Relaxed structures from a DFT study of an O vacancy near the interface of Si4O5N2 on Si(001)

They can include metastable forms and reference structures, such as a clean host or a free molecule. Learned potentials proposed many of the starting structures, and made any amorphous part.

A reaction's end (ClH7N22O53Si154), relaxed in r2SCAN:
237
Lattice="11.5491 0 0 0 11.5491 0 -0.5436 -0.5228 28.8671" pbc="T T T"
O 10.917 7.28 0.123
O 3.311 11.326 0.331
O 0.407 11.355 0.308
Si 9.312 3.829 0.536
Si 10.312 11.411 0.507
O 5.149 6.029 0.595
Si 4.954 11.253 0.63
Si 2.201 3.567 0.668
Si 4.574 7.541 0.656
Si 5.191 3.283 0.823
Si 9.484 7.442 0.982
Si 2.276 7.597 1.024
Si 1.856 11.358 1.131
Si 9.572 1.79 1.808
O 5.555 8.076 1.844
Si 5.479 5.237 2.035
Si 1.807 5.535 2.036
Si 9.568 9.571 1.959
Si 5.492 1.462 2.139
Si 1.849 1.834 2.245
Si 9.405 5.508 2.204
Si 5.544 9.667 2.292
Si 1.829 9.432 2.392
Si 7.593 1.729 3.264
Si 11.36 1.867 3.416
Si 7.412 5.605 3.401
Si 11.413 5.566 3.432
Si 7.629 9.655 3.391
Si 3.666 5.57 3.516
Si 11.347 9.463 3.523
Si 3.709 1.732 3.642
Si 3.701 9.578 3.751
Si 7.507 3.659 4.736
Si 7.511 7.611 4.701
Si 7.593 -0.058 4.821
Si 11.362 7.507 4.819
Si 11.368 11.46 4.792
Si 3.71 3.696 4.926
Si 11.385 3.711 4.866
Si 3.71 7.524 4.884
Si 3.653 -0.089 5.068
Si 9.414 7.547 6.143
Si 5.672 -0.105 6.237
Si 9.482 -0.089 6.205
Si 1.753 3.697 6.245
Si 5.656 3.687 6.226
Si 9.421 3.715 6.172
Si 1.743 7.548 6.194
Si 5.655 7.569 6.19
Si 1.674 -0.097 6.265
Si 9.425 5.646 7.549
Si 1.714 9.49 7.544
Si 9.449 9.495 7.52
Si 1.73 1.8 7.627
Si 5.64 1.788 7.615
Si 9.459 1.812 7.588
Si 1.751 5.644 7.586
Si 5.658 5.644 7.562
Si 5.63 9.497 7.563
Si 3.686 1.779 8.938
Si 3.705 5.655 8.924
Si 11.36 5.655 8.934
Si 3.655 9.515 8.878
Si 7.547 9.513 8.928
Si 11.362 9.506 8.915
Si 7.549 1.79 8.977
Si 11.37 1.804 8.977
Si 7.542 5.655 8.962
Si -0.171 -0.14 10.326
Si 3.661 -0.148 10.294
Si 7.532 -0.137 10.348
Si -0.17 3.727 10.311
Si 3.691 3.708 10.279
Si 7.536 3.723 10.309
Si -0.169 7.609 10.285
Si 3.665 7.618 10.264
Si 7.54 7.605 10.297
Si 9.471 7.632 11.649
Si 5.588 7.684 11.62
Si 1.766 -0.145 11.703
Si 5.561 -0.137 11.679
Si 9.469 -0.131 11.712
Si 1.774 3.699 11.653
Si 5.602 3.728 11.653
Si 9.455 3.699 11.657
Si 1.752 7.588 11.667
Si 5.538 5.738 12.885
Si 9.51 5.668 12.905
Si 5.56 1.791 13.024
Si 1.761 5.627 12.99
Si 1.744 1.792 13.065
Si 9.449 1.801 13.071
Si 1.804 9.486 13.098
Si 5.613 9.541 13.125
Si 9.462 9.51 13.103
Si 7.522 5.809 14.075
Si -0.175 5.526 14.331
Si 3.685 5.738 14.348
Si 7.478 1.742 14.385
Si 3.668 1.869 14.441
Si -0.139 9.438 14.439
Si -0.18 1.769 14.456
Si 3.71 9.478 14.546
Si 7.555 9.64 14.523
Si 7.306 3.873 15.288
Si 7.515 7.581 15.627
Si -0.067 7.432 15.679
Si -0.193 -0.191 15.8
Si 3.743 -0.06 15.792
Si 3.593 3.866 15.768
Si -0.265 3.67 15.872
Si 3.687 7.518 15.948
Si 7.623 -0.004 16.057
Si 9.038 3.861 16.749
Si 5.61 4.468 16.813
Si 9.478 7.098 16.796
Si 1.754 0.212 16.98
H 1.738 1.708 17.033
Si 5.752 6.824 16.973
Si 1.698 4.438 17.123
Si 1.7 7.012 17.215
Si 5.578 -0.036 17.291
N 9.219 5.439 17.398
Si 9.677 -0.062 17.478
O 8.282 2.766 17.793
O 5.359 10.099 18.159
N 5.637 1.328 18.436
O 6.01 3.948 18.357
N 9.818 7.59 18.448
O 9.516 10.182 18.434
O 6.237 6.974 18.538
O 10.199 1.087 18.554
Si 6.878 2.599 18.618
O 1.991 3.671 18.554
Si 9.645 5.959 18.945
Si 1.831 -0.119 19.285
O 11.035 5.285 19.44
Si 1.781 8.233 19.412
O 3.396 8.611 19.404
Si 9.406 8.905 19.427
Si 4.411 9.884 19.486
N 3.541 -0.159 19.594
Si 4.525 1.257 19.788
N 1.032 1.418 19.922
Si 7.113 7.072 19.899
N 1.154 9.881 19.88
Si 10.855 1.254 20.047
Si 1.88 2.97 20.015
N 7.807 8.663 19.983
O 7.37 2.318 20.125
N 8.433 5.905 20.124
O 1.292 7.004 20.462
N 3.454 2.47 20.573
O 7.532 -0.315 20.78
Si 0.391 5.617 20.753
O 10.38 8.959 20.772
O 5.393 9.649 20.751
O 10.641 -0.094 20.901
O 10.138 2.422 20.917
O 1.277 4.221 20.952
H 6.142 6.929 20.973
Si 6.999 9.725 21.034
Si -0.048 10.1 21.117
Si 7.029 1.166 21.237
H 4.225 3.936 21.18
N 5.345 1.113 21.344
Si 8.99 5.624 21.722
Cl 4.664 4.909 21.974
N 10.736 5.855 21.994
H 2.881 0.442 22.075
Si 3.858 1.529 22.091
O 8.625 4.128 22.209
Si 9.239 2.64 22.273
O 7.977 1.622 22.463
O 8.09 6.671 22.57
O 7.303 9.258 22.57
O 0.669 10.29 22.578
Si 7.223 7.814 23.309
O 5.635 7.444 23.373
O 3.927 1.985 23.647
O 10.152 2.443 23.578
H 1.53 5.143 23.627
Si 10.951 6.164 23.685
O 10.745 7.761 23.993
Si 1.03 10.83 24.1
H 7.01 4.436 24.278
N 0.849 5.478 24.299
O 3.217 8.073 24.341
O 2.519 -0.112 24.383
O 0.033 0.486 24.498
O 9.659 5.532 24.457
Si 4.703 7.51 24.693
Si 3.574 1.003 24.933
Si 10.518 1.625 24.915
N 7.831 7.751 24.912
N 7.098 4.949 25.146
N 0.87 9.442 25.087
Si 8.377 6.079 25.297
Si 10.888 8.729 25.294
O 4.919 0.253 25.43
O 4.595 6.025 25.376
O 9.785 9.896 25.432
O 9.245 0.902 25.611
Si 2.189 8.478 25.552
N 5.371 8.622 25.825
O -0.447 2.7 25.961
Si 1.345 5.537 25.954
Si 7.055 8.827 26.033
N 7.278 10.55 26.03
O 3.03 1.926 26.145
Si 5.728 5.137 26.157
Si 8.91 11.001 26.248
O 1.842 7.052 26.25
O 2.47 4.45 26.379
Si 5.94 -0.085 26.663
O 10.885 7.858 26.651
O 2.946 9.379 26.652
N 5.093 3.663 26.786
N 8.853 6.135 26.927
Si 3.399 3.276 27.008
N -0.013 5.218 26.967
Si 4.443 9.107 27.173
O 6.498 1.297 27.306
Si -0.387 3.572 27.316
O 6.286 6.021 27.414
Si 10.448 6.477 27.388
O 7.453 8.369 27.548
O 9.234 10.991 27.841
Si 6.073 2.751 27.927
Si 7.621 6.782 27.938
N 5.098 10.54 27.886
O 0.705 2.834 28.237
O 9.85 3.532 28.226
O 4.372 7.896 28.226
O 7.41 3.457 28.501
H 1.2 7.315 28.54
N 3.185 2.99 28.728

A reaction's end (ClH7N22O53Si154), relaxed in r2SCAN:
237
Lattice="11.5491 0 0 0 11.5491 0 -0.5436 -0.5228 28.8671" pbc="T T T"
O 10.92 7.291 0.112
O 3.309 11.334 0.318
O 0.406 11.362 0.294
Si 9.311 3.838 0.523
Si 10.31 11.419 0.495
O 5.146 6.038 0.579
Si 4.572 7.551 0.641
Si 4.952 11.265 0.619
Si 2.197 3.574 0.654
Si 5.185 3.291 0.811
Si 9.487 7.451 0.973
Si 2.274 7.605 1.01
Si 1.853 11.366 1.117
Si 9.569 1.798 1.794
O 5.556 8.086 1.826
Si 9.566 9.58 1.949
Si 5.476 5.246 2.02
Si 1.805 5.542 2.021
Si 5.488 1.472 2.129
Si 1.846 1.842 2.231
Si 9.404 5.515 2.191
Si 5.542 9.676 2.278
Si 1.826 9.439 2.378
Si 7.59 1.736 3.251
Si 11.357 1.873 3.403
Si 7.409 5.611 3.387
Si 11.411 5.572 3.42
Si 7.627 9.662 3.379
Si 3.663 5.577 3.501
Si 11.345 9.47 3.511
Si 3.704 1.739 3.63
Si 3.699 9.584 3.737
Si 7.503 3.666 4.723
Si 7.507 7.617 4.688
Si 7.589 -0.051 4.809
Si 11.364 -0.083 4.78
Si 11.359 7.513 4.807
Si 3.705 3.703 4.913
Si 11.381 3.717 4.853
Si 3.706 7.531 4.87
Si 3.648 -0.084 5.054
Si 9.409 7.552 6.13
Si 5.667 -0.099 6.223
Si 9.478 -0.083 6.192
Si 1.748 3.702 6.232
Si 5.652 3.693 6.212
Si 9.417 3.72 6.159
Si 1.739 7.553 6.181
Si 5.651 7.574 6.177
Si 1.67 -0.092 6.252
Si 5.653 5.648 7.549
Si 9.42 5.651 7.536
Si 1.708 9.495 7.531
Si 5.624 9.502 7.549
Si 9.444 9.5 7.507
Si 1.725 1.804 7.614
Si 5.635 1.793 7.602
Si 9.454 1.817 7.575
Si 1.746 5.649 7.573
Si 3.681 1.783 8.925
Si 3.699 5.659 8.911
Si 7.536 5.659 8.948
Si 11.355 5.659 8.922
Si 3.649 9.519 8.865
Si 7.541 9.517 8.915
Si 11.356 9.509 8.902
Si 7.543 1.794 8.964
Si 11.364 1.808 8.963
Si -0.177 -0.136 10.313
Si 3.654 -0.144 10.281
Si 7.525 -0.134 10.334
Si -0.176 3.73 10.298
Si 3.684 3.711 10.266
Si 7.529 3.727 10.296
Si -0.176 7.612 10.271
Si 3.659 7.622 10.251
Si 7.534 7.609 10.283
Si 1.767 3.701 11.642
Si 5.595 3.73 11.64
Si 9.448 3.701 11.643
Si 9.464 7.635 11.634
Si 5.581 7.687 11.607
Si 1.758 -0.143 11.69
Si 5.554 -0.134 11.666
Si 9.463 -0.128 11.698
Si 1.745 7.59 11.654
Si 5.529 5.74 12.871
Si 9.503 5.671 12.89
Si 5.552 1.793 13.011
Si 1.753 5.629 12.977
Si 1.736 1.793 13.054
Si 9.441 1.803 13.058
Si 1.796 9.488 13.085
Si 5.605 9.543 13.111
Si 9.454 9.512 13.089
Si 7.515 5.81 14.059
Si -0.184 5.527 14.318
Si 3.677 5.738 14.335
Si 7.47 1.744 14.371
Si -0.189 1.769 14.444
Si 3.66 1.869 14.43
Si -0.148 9.439 14.426
Si 3.702 9.48 14.533
Si 7.546 9.642 14.509
Si 7.296 3.874 15.272
Si 7.506 7.582 15.611
Si -0.077 7.433 15.666
Si -0.203 -0.191 15.789
Si 3.734 -0.061 15.78
Si 3.584 3.866 15.755
Si -0.275 3.67 15.858
Si 3.676 7.52 15.934
Si 7.612 -0.003 16.044
Si 9.027 3.86 16.735
Si 5.602 4.467 16.799
Si 9.467 7.099 16.782
Si 1.744 0.211 16.968
H 1.728 1.707 17.017
Si 5.742 6.824 16.954
Si 1.688 4.437 17.111
Si 1.689 7.011 17.201
Si 5.568 -0.035 17.282
N 9.209 5.439 17.383
Si 9.663 -0.064 17.465
O 8.271 2.765 17.777
O 5.356 10.096 18.147
O 6.009 3.951 18.339
N 5.625 1.328 18.423
N 9.804 7.591 18.436
O 9.495 10.181 18.424
O 10.183 1.085 18.54
O 1.974 3.672 18.54
O 6.233 6.977 18.519
Si 6.867 2.596 18.605
Si 9.639 5.957 18.929
Si 1.823 -0.118 19.274
O 11.026 5.285 19.425
Si 1.771 8.23 19.397
O 3.386 8.604 19.389
Si 9.396 8.904 19.417
Si 4.399 9.88 19.469
N 3.533 -0.167 19.576
Si 4.507 1.262 19.779
N 1.019 1.417 19.902
Si 7.111 7.065 19.876
N 1.143 9.878 19.865
Si 10.847 1.254 20.03
Si 1.887 2.967 20.003
N 7.799 8.655 19.982
O 7.364 2.313 20.11
N 8.427 5.9 20.11
O 1.281 7.002 20.448
N 3.439 2.45 20.548
Si 0.386 5.61 20.737
O 5.38 9.632 20.736
O 7.52 -0.32 20.771
O 10.37 8.961 20.762
O 10.629 -0.094 20.887
O 10.127 2.421 20.901
O 1.256 4.21 20.939
H 6.136 6.901 20.945
Si 6.982 9.723 21.02
Si -0.055 10.103 21.102
Si 7.013 1.164 21.223
N 5.333 1.104 21.332
Si 8.985 5.62 21.707
Cl 4.297 5.037 21.933
N 10.728 5.855 21.981
H 2.875 0.473 22.082
Si 3.848 1.568 22.062
O 8.611 4.127 22.197
Si 9.227 2.637 22.254
O 7.966 1.62 22.448
H 4.898 6.062 22.466
O 8.074 6.665 22.554
O 7.274 9.254 22.563
O 0.663 10.295 22.563
Si 7.226 7.814 23.299
O 5.623 7.419 23.37
O 3.929 2.013 23.63
O 10.138 2.449 23.563
H 1.516 5.127 23.611
Si 10.946 6.167 23.67
O 10.739 7.763 23.985
Si 1.031 10.843 24.079
H 7.049 4.378 24.313
N 0.846 5.484 24.283
O 3.22 8.082 24.333
O 2.518 -0.1 24.37
O 9.652 5.536 24.443
O 0.031 0.496 24.48
Si 4.697 7.523 24.711
Si 3.576 1.022 24.907
Si 10.516 1.634 24.898
N 7.819 7.753 24.901
N 7.095 4.956 25.141
N 0.868 9.453 25.069
Si 8.377 6.082 25.29
Si 10.887 8.738 25.28
O 4.919 0.268 25.412
O 4.595 6.036 25.379
O 9.779 9.901 25.417
Si 2.183 8.49 25.54
O 9.247 0.911 25.602
N 5.372 8.64 25.816
O -0.449 2.713 25.942
Si 1.343 5.545 25.937
Si 7.058 8.841 26.024
N 7.277 10.562 26.016
O 3.031 1.936 26.128
Si 5.729 5.142 26.157
O 1.839 7.061 26.232
Si 8.91 11.011 26.236
O 2.47 4.46 26.364
Si 5.937 -0.07 26.646
O 10.888 7.872 26.641
O 2.943 9.389 26.639
N 5.092 3.671 26.778
N 8.856 6.149 26.916
Si 3.396 3.283 26.994
N -0.014 5.228 26.953
Si 4.439 9.124 27.166
O 6.5 1.308 27.292
Si -0.389 3.581 27.299
O 6.289 6.035 27.404
Si 10.452 6.49 27.378
O 7.455 8.381 27.536
O 9.233 10.996 27.829
Si 6.071 2.757 27.919
Si 7.625 6.795 27.93
N 5.095 10.556 27.872
O 0.702 2.842 28.221
O 9.845 3.54 28.207
O 4.372 7.907 28.209
O 7.406 3.467 28.491
H 1.201 7.324 28.525
N 3.182 2.997 28.713

A reaction's end (ClH7N22O53Si154), relaxed in r2SCAN:
237
Lattice="11.5491 0 0 0 11.5491 0 -0.5436 -0.5228 28.8671" pbc="T T T"
O 10.9 7.315 0.156
O 0.393 11.349 0.284
O 3.304 11.326 0.315
Si 10.298 11.423 0.48
Si 2.189 3.56 0.627
Si 9.288 3.857 0.572
O 5.151 6.029 0.578
Si 4.572 7.539 0.638
Si 4.947 11.261 0.613
Si 5.196 3.292 0.808
Si 9.456 7.456 0.997
Si 2.273 7.585 1.003
Si 1.843 11.35 1.105
Si 9.561 1.792 1.797
O 5.563 8.076 1.817
Si 9.55 9.586 1.95
Si 5.47 5.239 2.023
Si 1.79 5.521 2.004
Si 5.489 1.464 2.117
Si 1.837 1.828 2.21
Si 9.365 5.525 2.227
Si 5.54 9.666 2.27
Si 1.822 9.421 2.364
Si 7.587 1.716 3.249
Si 11.357 1.853 3.393
Si 7.382 5.603 3.414
Si 11.403 5.551 3.409
Si 7.618 9.65 3.38
Si 3.648 5.552 3.489
Si 11.343 9.448 3.495
Si 3.699 1.721 3.61
Si 3.696 9.56 3.724
Si 7.503 3.642 4.723
Si 7.502 7.606 4.695
Si 7.591 -0.07 4.807
Si 11.387 3.695 4.842
Si 11.365 7.489 4.792
Si 11.376 11.439 4.762
Si 3.709 3.678 4.902
Si 3.706 7.504 4.856
Si 3.655 11.444 5.035
Si 9.426 3.687 6.147
Si 9.42 7.515 6.116
Si 1.756 3.67 6.221
Si 5.655 3.657 6.208
Si 1.745 7.52 6.168
Si 5.647 7.543 6.172
Si 1.68 11.423 6.234
Si 5.67 11.418 6.213
Si 9.493 11.427 6.17
Si 9.479 1.774 7.546
Si 5.665 5.612 7.542
Si 9.437 5.615 7.523
Si 1.726 9.46 7.514
Si 5.632 9.466 7.536
Si 9.467 9.459 7.484
Si 1.741 1.766 7.596
Si 5.65 1.754 7.594
Si 1.76 5.615 7.562
Si 3.694 1.734 8.91
Si 7.579 1.734 8.933
Si -0.167 1.76 8.941
Si 3.714 5.615 8.902
Si 7.557 5.61 8.936
Si 11.372 5.615 8.911
Si 3.664 9.477 8.853
Si 7.564 9.46 8.88
Si 11.378 9.463 8.883
Si 3.706 3.658 10.247
Si 3.682 7.579 10.24
Si -0.153 -0.185 10.289
Si -0.149 3.676 10.275
Si 7.577 3.661 10.262
Si -0.148 7.569 10.26
Si 7.566 7.564 10.265
Si 7.565 11.347 10.294
Si 3.679 11.357 10.269
Si 5.605 -0.201 11.621
Si 1.788 3.635 11.623
Si 5.642 3.636 11.585
Si 9.487 3.64 11.628
Si 1.772 7.536 11.646
Si 5.614 7.636 11.583
Si 9.495 7.592 11.626
Si 1.777 -0.2 11.668
Si 9.49 -0.203 11.673
Si 5.611 5.646 12.78
Si 9.559 5.62 12.866
Si 1.764 1.724 13.038
Si 5.607 1.707 12.972
Si 9.457 1.722 13.02
Si 1.793 5.561 12.954
Si 1.812 9.438 13.072
Si 5.649 9.5 13.086
Si 9.5 9.457 13.103
Si 7.565 5.76 14.013
Si 3.778 5.579 14.227
Si -0.137 5.47 14.315
Si -0.185 1.648 14.397
Si 3.72 1.721 14.378
Si 7.505 1.709 14.361
Si -0.099 9.363 14.467
Si 3.734 9.435 14.484
Si 7.58 9.622 14.507
Si 7.356 3.848 15.259
Si 7.577 7.537 15.556
Si 3.696 3.693 15.671
Si 0.004 7.351 15.731
Si 3.831 7.41 15.731
Si -0.18 -0.256 15.822
Si 3.729 -0.149 15.818
Si -0.295 3.547 15.763
Si 7.62 -0.01 16.055
Si 9.075 3.87 16.742
Si 5.65 4.433 16.771
Si 1.978 6.461 16.825
Si 9.509 7.097 16.788
Si 1.716 4.085 16.898
Si 5.826 6.779 16.898
H 1.754 1.632 16.992
Si 1.743 0.138 17.054
Si 5.569 -0.014 17.313
N 9.282 5.439 17.412
Si 9.671 -0.019 17.481
O 8.316 2.767 17.768
O 5.329 10.164 18.24
O 6.068 3.98 18.329
N 5.636 1.389 18.411
O 1.873 3.557 18.448
N 9.72 7.663 18.436
H 1.066 8.275 18.411
O 10.24 1.14 18.534
O 6.307 6.989 18.456
O 9.422 10.265 18.469
Si 6.911 2.616 18.593
Cl 3.053 6.202 18.69
Si 9.659 6.027 18.954
Si 1.796 0.045 19.423
O 11.109 5.502 19.44
Si 9.325 8.974 19.44
O 3.254 8.857 19.539
N 3.524 0.006 19.614
Si 4.358 10.036 19.562
Si 1.652 8.553 19.733
Si 4.516 1.413 19.775
Si 7.098 7.071 19.87
N 0.992 1.551 20.008
Si 1.882 3.095 20.001
N 7.737 8.682 20.025
Si 10.815 1.396 20.052
O 7.412 2.325 20.093
N 8.445 5.93 20.127
N 1.112 10.167 20.186
N 3.453 2.611 20.553
O 1.197 7.262 20.705
O 7.489 -0.287 20.81
Si 0.407 5.785 20.798
O 10.3 9.121 20.782
O 5.331 9.733 20.822
O 10.103 2.606 20.876
O 1.322 4.394 20.905
H 6.079 6.829 20.894
O 10.476 0.108 20.966
Si 6.94 9.762 21.074
Si 7.021 1.214 21.23
Si -0.22 10.319 21.248
N 5.34 1.245 21.329
Si 8.978 5.667 21.737
N 10.714 5.888 22.024
H 2.858 0.61 22.072
Si 3.849 1.689 22.059
Si 9.223 2.711 22.263
O 8.576 4.189 22.261
O 7.978 1.676 22.448
O 8.067 6.733 22.546
O 7.253 9.299 22.609
O 0.382 10.472 22.752
Si 7.195 7.842 23.318
O 5.613 7.435 23.365
O 10.168 2.452 23.543
O 3.933 2.093 23.64
H 1.224 4.737 23.736
Si 10.942 6.188 23.71
O 10.797 7.774 24.066
Si 0.964 10.954 24.21
O 2.489 -0.026 24.349
H 7.058 4.415 24.32
N 0.843 5.484 24.301
O 3.205 8.121 24.331
O 9.628 5.568 24.452
O 0.061 0.63 24.741
Si 4.681 7.532 24.684
Si 3.564 1.074 24.899
N 7.815 7.775 24.915
Si 10.446 1.719 24.955
N 0.861 9.525 25.14
N 7.091 4.981 25.157
Si 8.366 6.114 25.312
Si 10.889 8.788 25.335
O 4.892 0.294 25.405
O 4.576 6.049 25.373
O 9.771 9.951 25.406
Si 2.178 8.537 25.539
O 9.163 0.956 25.585
N 5.359 8.639 25.814
O 10.904 2.865 25.983
Si 1.336 5.579 25.956
Si 7.04 8.853 26.032
N 7.252 10.573 26.012
O 3.014 1.98 26.121
Si 5.717 5.169 26.157
O 1.788 7.11 26.204
Si 8.878 11.044 26.225
O 2.466 4.501 26.389
Si 5.911 -0.06 26.636
O 10.853 7.953 26.716
O 2.945 9.409 26.652
N 5.088 3.694 26.781
N 8.855 6.18 26.937
Si 3.392 3.312 27.001
N -0.003 5.296 27.008
Si 4.438 9.121 27.166
O 6.474 1.317 27.281
Si -0.412 3.663 27.357
O 6.279 6.055 27.409
Si 10.444 6.545 27.418
O 7.436 8.403 27.55
O 9.221 11.031 27.816
Si 6.076 2.773 27.909
Si 7.611 6.816 27.943
N 5.09 10.557 27.869
O 0.725 2.851 28.16
O 4.359 7.904 28.21
O 7.445 3.45 28.445
O 9.914 3.659 28.381
H 1.208 7.311 28.516
N 3.188 2.997 28.715

A reaction's end (ClH7N22O53Si154), relaxed in HSE06:
237
Lattice="11.5491 0 0 0 11.5491 0 -0.5436 -0.5228 28.8671" pbc="T T T"
O 10.924 7.28 0.112
O 3.305 11.327 0.337
O 0.401 11.361 0.319
Si 9.313 3.826 0.532
Si 10.309 11.417 0.516
O 5.147 6.044 0.601
Si 4.945 11.261 0.628
Si 2.199 3.578 0.658
Si 4.573 7.553 0.667
Si 5.174 3.299 0.816
Si 9.495 7.447 0.971
Si 2.276 7.6 1.038
Si 1.851 11.364 1.134
Si 9.574 1.795 1.814
O 5.557 8.088 1.849
Si 5.471 5.248 2.036
Si 1.81 5.537 2.042
Si 9.57 9.574 1.961
Si 5.483 1.475 2.131
Si 1.851 1.844 2.239
Si 9.405 5.513 2.194
Si 5.541 9.678 2.293
Si 1.825 9.439 2.396
Si 7.588 1.735 3.257
Si 11.362 1.874 3.414
Si 7.411 5.608 3.396
Si 11.41 5.569 3.429
Si 7.629 9.66 3.387
Si 3.663 5.577 3.519
Si 11.344 9.468 3.526
Si 3.706 1.74 3.639
Si 3.699 9.586 3.75
Si 7.505 3.663 4.73
Si 7.509 7.616 4.694
Si 7.59 -0.051 4.814
Si 11.366 -0.083 4.788
Si 11.359 7.509 4.815
Si 3.709 3.701 4.923
Si 11.382 3.717 4.863
Si 3.707 7.532 4.881
Si 3.65 -0.081 5.064
Si 9.41 7.55 6.136
Si 5.67 -0.099 6.228
Si 9.479 -0.082 6.197
Si 1.751 3.702 6.239
Si 5.655 3.691 6.22
Si 9.417 3.718 6.165
Si 1.74 7.552 6.188
Si 5.653 7.574 6.183
Si 1.67 -0.092 6.259
Si 9.421 5.65 7.54
Si 1.71 9.495 7.534
Si 9.445 9.5 7.509
Si 1.726 1.804 7.619
Si 5.638 1.791 7.607
Si 9.455 1.816 7.58
Si 1.748 5.649 7.578
Si 5.655 5.648 7.554
Si 5.627 9.502 7.553
Si 3.683 1.781 8.927
Si 3.701 5.659 8.914
Si 11.356 5.658 8.923
Si 3.651 9.52 8.865
Si 7.544 9.518 8.917
Si 11.358 9.511 8.902
Si 7.545 1.793 8.968
Si 11.366 1.808 8.966
Si 7.538 5.659 8.951
Si 3.66 7.623 10.25
Si -0.175 -0.137 10.313
Si 3.656 -0.145 10.282
Si 7.528 -0.135 10.337
Si -0.174 3.731 10.298
Si 3.687 3.71 10.265
Si 7.531 3.727 10.296
Si -0.174 7.614 10.27
Si 7.536 7.609 10.283
Si 1.769 3.702 11.639
Si 5.597 3.729 11.637
Si 9.451 3.702 11.64
Si 9.467 7.638 11.632
Si 5.582 7.689 11.603
Si 1.76 -0.143 11.69
Si 5.555 -0.135 11.665
Si 9.465 -0.127 11.698
Si 1.746 7.592 11.65
Si 5.529 5.74 12.862
Si 9.508 5.672 12.883
Si 1.738 1.795 13.05
Si 5.554 1.794 13.007
Si 1.757 5.631 12.971
Si 9.444 1.804 13.054
Si 1.797 9.487 13.083
Si 5.606 9.543 13.109
Si 9.456 9.512 13.087
Si 7.516 5.811 14.043
Si -0.18 5.53 14.31
Si 3.68 5.739 14.328
Si 7.473 1.744 14.364
Si -0.186 1.773 14.439
Si 3.662 1.871 14.424
Si -0.147 9.439 14.423
Si 3.703 9.477 14.528
Si 7.547 9.644 14.504
Si 7.301 3.878 15.258
Si 7.51 7.576 15.593
Si 3.584 3.869 15.744
Si -0.074 7.431 15.661
Si -0.204 -0.187 15.78
Si 3.731 -0.06 15.77
Si -0.273 3.677 15.848
Si 3.683 7.514 15.927
Si 7.609 0 16.036
Si 9.028 3.864 16.725
Si 5.605 4.468 16.781
Si 9.465 7.093 16.77
Si 5.753 6.822 16.943
Si 1.743 0.225 16.955
H 1.726 1.722 16.986
Si 1.691 4.441 17.1
Si 1.695 7.007 17.192
Si 5.561 -0.027 17.273
N 9.213 5.439 17.382
Si 9.662 -0.058 17.456
O 8.263 2.761 17.752
O 5.351 10.107 18.138
O 6.007 3.946 18.316
N 5.617 1.335 18.408
N 9.787 7.598 18.419
O 9.49 10.185 18.407
O 10.182 1.084 18.535
O 1.972 3.675 18.526
O 6.254 6.981 18.502
Si 6.863 2.594 18.585
Si 9.637 5.97 18.924
Si 1.824 -0.109 19.261
O 11.025 5.309 19.424
Si 1.779 8.236 19.387
O 3.39 8.614 19.374
Si 9.395 8.914 19.404
Si 4.399 9.892 19.459
N 3.532 -0.158 19.562
Si 4.503 1.272 19.765
N 1.019 1.422 19.886
Si 7.12 7.076 19.866
N 1.153 9.883 19.851
Si 10.85 1.251 20.022
Si 1.883 2.974 19.989
N 7.802 8.667 19.98
O 7.365 2.305 20.086
N 8.433 5.916 20.111
O 1.287 7.011 20.437
N 3.433 2.453 20.539
Si 0.388 5.625 20.731
O 10.381 8.967 20.737
O 5.379 9.64 20.723
O 7.514 -0.318 20.787
O 10.644 -0.097 20.873
O 10.131 2.405 20.907
O 1.252 4.219 20.92
H 6.137 6.911 20.931
Si 6.977 9.726 21.02
Si -0.044 10.103 21.088
Si 7.008 1.172 21.209
N 5.33 1.118 21.312
Si 8.993 5.63 21.706
Cl 4.259 5.074 21.892
Si 3.846 1.567 22.049
N 10.734 5.872 21.98
H 2.879 0.467 22.069
O 8.636 4.132 22.184
Si 9.227 2.635 22.253
O 7.95 1.64 22.434
H 4.859 6.087 22.438
O 8.067 6.663 22.553
O 7.259 9.244 22.558
O 0.664 10.293 22.556
Si 7.215 7.808 23.297
O 5.616 7.416 23.376
O 3.937 2.002 23.617
O 10.119 2.429 23.572
H 1.5 5.112 23.612
Si 10.945 6.172 23.673
O 10.741 7.762 24.004
Si 1.029 10.84 24.073
H 7.057 4.368 24.331
N 0.839 5.479 24.284
O 3.225 8.073 24.344
O 2.509 -0.087 24.36
O 9.643 5.542 24.431
O 0.02 0.483 24.479
Si 4.701 7.518 24.722
Si 3.579 1.021 24.897
Si 10.508 1.619 24.905
N 7.807 7.752 24.9
N 0.874 9.45 25.066
N 7.101 4.956 25.15
Si 8.376 6.089 25.286
Si 10.895 8.736 25.296
O 4.91 0.254 25.413
O 4.609 6.035 25.392
Si 2.183 8.479 25.543
O 9.778 9.885 25.454
O 9.248 0.892 25.616
N 5.369 8.636 25.83
Si 1.338 5.535 25.936
O -0.459 2.696 25.953
Si 7.053 8.838 26.03
N 7.272 10.557 26.033
O 3.048 1.944 26.116
Si 5.741 5.142 26.17
O 1.833 7.051 26.227
Si 8.907 11 26.261
O 2.468 4.456 26.36
O 2.939 9.369 26.649
Si 5.923 -0.079 26.65
O 10.909 7.866 26.652
N 5.096 3.675 26.789
N 8.865 6.16 26.908
Si 3.4 3.286 26.992
N -0.017 5.216 26.951
Si 4.434 9.115 27.18
O 6.471 1.302 27.296
Si -0.397 3.572 27.304
O 6.304 6.026 27.419
Si 10.459 6.485 27.379
O 7.456 8.376 27.536
Si 6.063 2.751 27.929
Si 7.638 6.795 27.927
N 5.084 10.549 27.88
O 9.226 10.995 27.853
O 0.692 2.849 28.237
O 9.839 3.534 28.212
O 4.368 7.91 28.236
O 7.404 3.433 28.512
H 1.21 7.304 28.549
N 3.178 3.003 28.711
